Relaxed surfaces of MnGeZnO4 (P4322)

Miller indices refer to the conventional cell with roughly a = 6.0 Å, c = 8.5 Å. A slab's termination, or an adsorbate's site, needn't be the most stable one. Unless it was free, the lattice is the bulk crystal's, which may come from another functional.

A (001) slab (16 Ge, 16 Mn, 64 O and 16 Zn atoms), relaxed in r2SCAN+rVV10+U:
112
Lattice="8.5174 0 0 0 8.5174 0 0 0 30.8051" pbc="T T F"
O 7.526 7.022 7.827
Zn 5.739 7.666 7.829
O 3.309 7.71 7.912
O 3.359 2.663 7.961
Mn 5.298 3.241 8.044
O 7.331 3.504 7.989
Mn 1.125 7.384 8.084
O 5.528 5.459 8.221
O 1.294 0.904 8.32
O 5.239 0.922 8.342
Ge 3.114 0.952 8.346
O 0.801 5.326 8.408
Ge 7.413 5.251 8.371
Zn 8.5 2.222 9.011
Zn 4.104 6.403 9.282
O 7.248 1.07 10.15
Mn 3.183 3.203 10.091
O 3.422 1.006 10.164
Ge 5.389 1.092 10.222
O 5.292 2.95 10.249
Ge 1.058 5.311 10.236
O 2.92 5.255 10.189
O 7.579 5.367 10.206
O 1.091 7.193 10.309
Mn 7.593 7.551 10.291
O 1.01 3.371 10.374
O 5.356 7.619 10.376
Zn 6.384 4.218 11.304
Zn 2.16 8.507 11.322
O 5.332 0.875 12.123
O 1.05 5.122 12.138
O 1.046 1.313 12.234
O 5.303 5.577 12.234
Mn 7.493 1.045 12.322
Ge 1.079 3.176 12.275
O 2.946 3.19 12.335
Mn 3.233 5.257 12.332
Ge 5.351 7.44 12.292
O 7.22 7.478 12.403
O 7.647 3.213 12.471
O 3.411 7.464 12.461
Zn 4.264 2.09 13.31
Zn 0.021 6.336 13.341
O 0.895 3.221 14.193
O 5.156 7.481 14.201
O 5.597 3.215 14.267
O 1.348 7.476 14.265
Mn 1.052 1.041 14.385
Ge 7.471 3.193 14.371
Mn 5.313 5.297 14.385
Ge 3.216 7.45 14.363
O 3.24 0.874 14.526
O 7.493 1.328 14.476
O 7.496 5.132 14.538
O 3.235 5.581 14.474
Zn 6.359 0.005 15.403
Zn 2.1 4.253 15.402
O 3.234 2.931 16.329
O 7.499 3.384 16.279
O 7.494 7.195 16.332
O 3.237 7.644 16.268
Ge 3.212 1.065 16.434
Mn 5.31 3.217 16.42
Ge 7.474 5.326 16.442
Mn 1.054 7.479 16.42
O 1.338 1.043 16.538
O 5.607 5.3 16.541
O 5.154 1.038 16.612
O 0.897 5.295 16.604
Zn 0.005 2.168 17.495
Zn 4.28 6.44 17.464
O 3.389 1.045 18.335
O 7.67 5.312 18.344
O 2.961 5.298 18.402
Ge 5.338 1.083 18.53
O 7.205 1.069 18.471
Mn 3.235 3.213 18.483
Ge 1.093 5.336 18.513
Mn 7.492 7.519 18.473
O 5.304 2.946 18.571
O 1.044 7.199 18.571
O 1.074 3.384 18.682
O 5.309 7.654 18.667
Zn 2.125 0.041 19.501
Zn 6.419 4.269 19.483
O 5.269 0.887 20.431
O 1.098 5.157 20.43
Mn 3.334 5.225 20.514
O 5.35 5.583 20.496
O 1.033 1.308 20.556
Ge 1.13 3.166 20.583
O 7.681 3.253 20.641
O 3.32 7.409 20.6
Ge 5.317 7.465 20.569
O 7.179 7.521 20.616
Mn 7.442 1.056 20.714
O 2.989 3.189 20.655
Zn 8.362 6.373 21.523
Zn 4.241 2.036 21.794
Ge 3.154 7.525 22.434
O 5.06 7.45 22.397
O 0.98 3.337 22.463
Ge 7.373 3.307 22.459
O 5.553 3.354 22.485
O 1.269 7.317 22.584
Mn 5.384 5.392 22.721
O 3.073 0.754 22.816
Mn 1.039 1.018 22.761
O 7.618 1.596 22.844
O 7.567 5.066 22.894
Zn 1.48 5.11 22.976
O 3.267 5.754 22.978

A (001) slab (24 Ge, 24 Mn, 96 O and 24 Zn atoms), relaxed in r2SCAN+rVV10+U with the first 66 atoms held:
168
Lattice="8.5174 0 0 0 8.5174 0 0 0 39.0677" pbc="T T F"
O 3.219 0.875 14.532
O 7.475 1.324 14.462
O 7.477 5.134 14.532
O 3.217 5.583 14.462
Zn 6.349 0 15.403
Zn 2.091 4.259 15.403
O 3.217 2.934 16.343
O 7.477 3.384 16.273
O 7.475 7.193 16.343
O 3.219 7.642 16.273
Ge 3.191 1.068 16.435
Mn 5.293 3.224 16.435
Ge 7.45 5.326 16.435
Mn 1.034 7.483 16.435
O 1.324 1.042 16.528
O 5.583 5.301 16.528
O 5.134 1.04 16.598
O 0.875 5.299 16.598
Zn 0 2.168 17.468
Zn 4.259 6.427 17.468
O 3.384 1.04 18.339
O 7.642 5.299 18.339
O 7.193 1.042 18.409
O 2.934 5.301 18.409
Ge 5.326 1.068 18.501
Mn 3.224 3.224 18.501
Ge 1.068 5.326 18.501
Mn 7.483 7.483 18.501
O 5.301 2.934 18.594
O 1.042 7.193 18.594
O 1.04 3.384 18.663
O 5.299 7.642 18.663
Zn 2.168 0 19.534
Zn 6.427 4.259 19.534
O 5.299 0.875 20.404
O 1.04 5.134 20.404
O 1.042 1.324 20.474
O 5.301 5.583 20.474
Mn 7.483 1.034 20.567
Ge 1.068 3.191 20.567
Mn 3.224 5.293 20.567
Ge 5.326 7.45 20.567
O 2.934 3.217 20.659
O 7.642 3.219 20.729
O 3.384 7.477 20.729
O 7.193 7.475 20.659
Zn 4.259 2.091 21.599
Zn 0 6.349 21.599
O 0.875 3.219 22.47
O 5.583 3.217 22.54
O 1.324 7.475 22.54
O 5.134 7.477 22.47
Mn 1.034 1.034 22.632
Ge 7.45 3.191 22.632
Mn 5.293 5.293 22.632
Ge 3.191 7.45 22.632
O 7.475 1.324 22.725
O 3.217 5.583 22.725
O 3.219 0.875 22.795
O 7.477 5.134 22.795
Zn 6.349 0 23.665
Zn 2.091 4.259 23.665
O 7.477 3.384 24.536
O 3.219 7.642 24.536
O 3.217 2.934 24.605
O 7.475 7.193 24.605
O 7.508 7.027 7.827
Zn 5.722 7.672 7.825
O 3.287 7.715 7.908
O 3.339 2.668 7.959
Mn 5.278 3.245 8.041
O 7.312 3.509 7.986
Mn 1.107 7.388 8.081
O 5.509 5.465 8.217
O 1.274 0.909 8.316
O 5.219 0.927 8.338
Ge 3.093 0.957 8.343
O 0.781 5.329 8.405
Ge 7.394 5.255 8.368
Zn 8.48 2.227 9.008
Zn 4.084 6.408 9.278
O 7.228 1.074 10.145
Mn 3.164 3.207 10.09
O 3.402 1.01 10.161
Ge 5.369 1.096 10.219
O 5.272 2.954 10.246
Ge 1.038 5.315 10.234
O 2.901 5.259 10.185
O 7.56 5.37 10.203
O 1.071 7.197 10.306
Mn 7.572 7.554 10.287
O 0.992 3.375 10.373
O 5.336 7.624 10.373
Zn 6.366 4.221 11.301
Zn 2.143 8.509 11.318
O 5.313 0.879 12.121
O 1.032 5.126 12.136
O 1.029 1.317 12.229
O 5.284 5.582 12.228
Mn 7.476 1.048 12.313
Ge 1.062 3.18 12.275
O 2.929 3.193 12.335
Mn 3.215 5.262 12.325
Ge 5.332 7.445 12.291
O 7.201 7.481 12.401
O 7.629 3.216 12.468
O 3.391 7.47 12.463
Zn 4.245 2.091 13.312
Zn 0.004 6.34 13.34
O 0.878 3.223 14.194
O 5.138 7.483 14.201
O 5.577 3.214 14.271
O 1.328 7.476 14.271
Mn 1.034 1.04 14.376
Ge 7.45 3.192 14.367
Mn 5.294 5.295 14.375
Ge 3.196 7.451 14.367
Ge 3.192 1.067 24.701
Mn 5.293 3.219 24.692
Ge 7.455 5.325 24.701
Mn 1.035 7.481 24.693
O 1.318 1.045 24.796
O 5.587 5.3 24.796
O 5.137 1.036 24.874
O 0.879 5.293 24.867
Zn 4.263 6.437 25.728
Zn 8.503 2.168 25.755
O 3.37 1.042 26.599
O 7.65 5.306 26.605
O 7.187 1.066 26.733
O 2.942 5.295 26.667
Mn 7.473 7.514 26.742
Ge 5.32 1.079 26.793
O 5.287 2.942 26.839
Mn 3.218 3.211 26.755
Ge 1.073 5.331 26.777
O 1.025 7.194 26.839
O 1.054 3.38 26.946
O 5.29 7.65 26.932
Zn 6.402 4.267 27.749
Zn 2.107 0.038 27.767
O 5.25 0.884 28.695
O 1.077 5.152 28.695
O 1.014 1.305 28.821
Ge 1.11 3.163 28.849
Mn 3.313 5.222 28.78
O 5.33 5.579 28.761
Ge 5.297 7.462 28.834
O 2.969 3.185 28.922
O 7.661 3.249 28.907
O 3.301 7.406 28.865
O 7.159 7.517 28.883
Mn 7.423 1.052 28.978
Zn 8.343 6.368 29.79
Zn 4.222 2.032 30.059
O 0.96 3.332 30.729
Ge 7.352 3.302 30.725
O 5.04 7.447 30.663
Ge 3.135 7.521 30.699
O 5.532 3.35 30.752
O 1.25 7.311 30.851
Mn 1.019 1.014 31.026
Mn 5.366 5.388 30.986
O 3.053 0.75 31.082
O 7.598 1.59 31.109
Zn 1.463 5.104 31.243
O 7.546 5.061 31.159
O 3.249 5.749 31.24
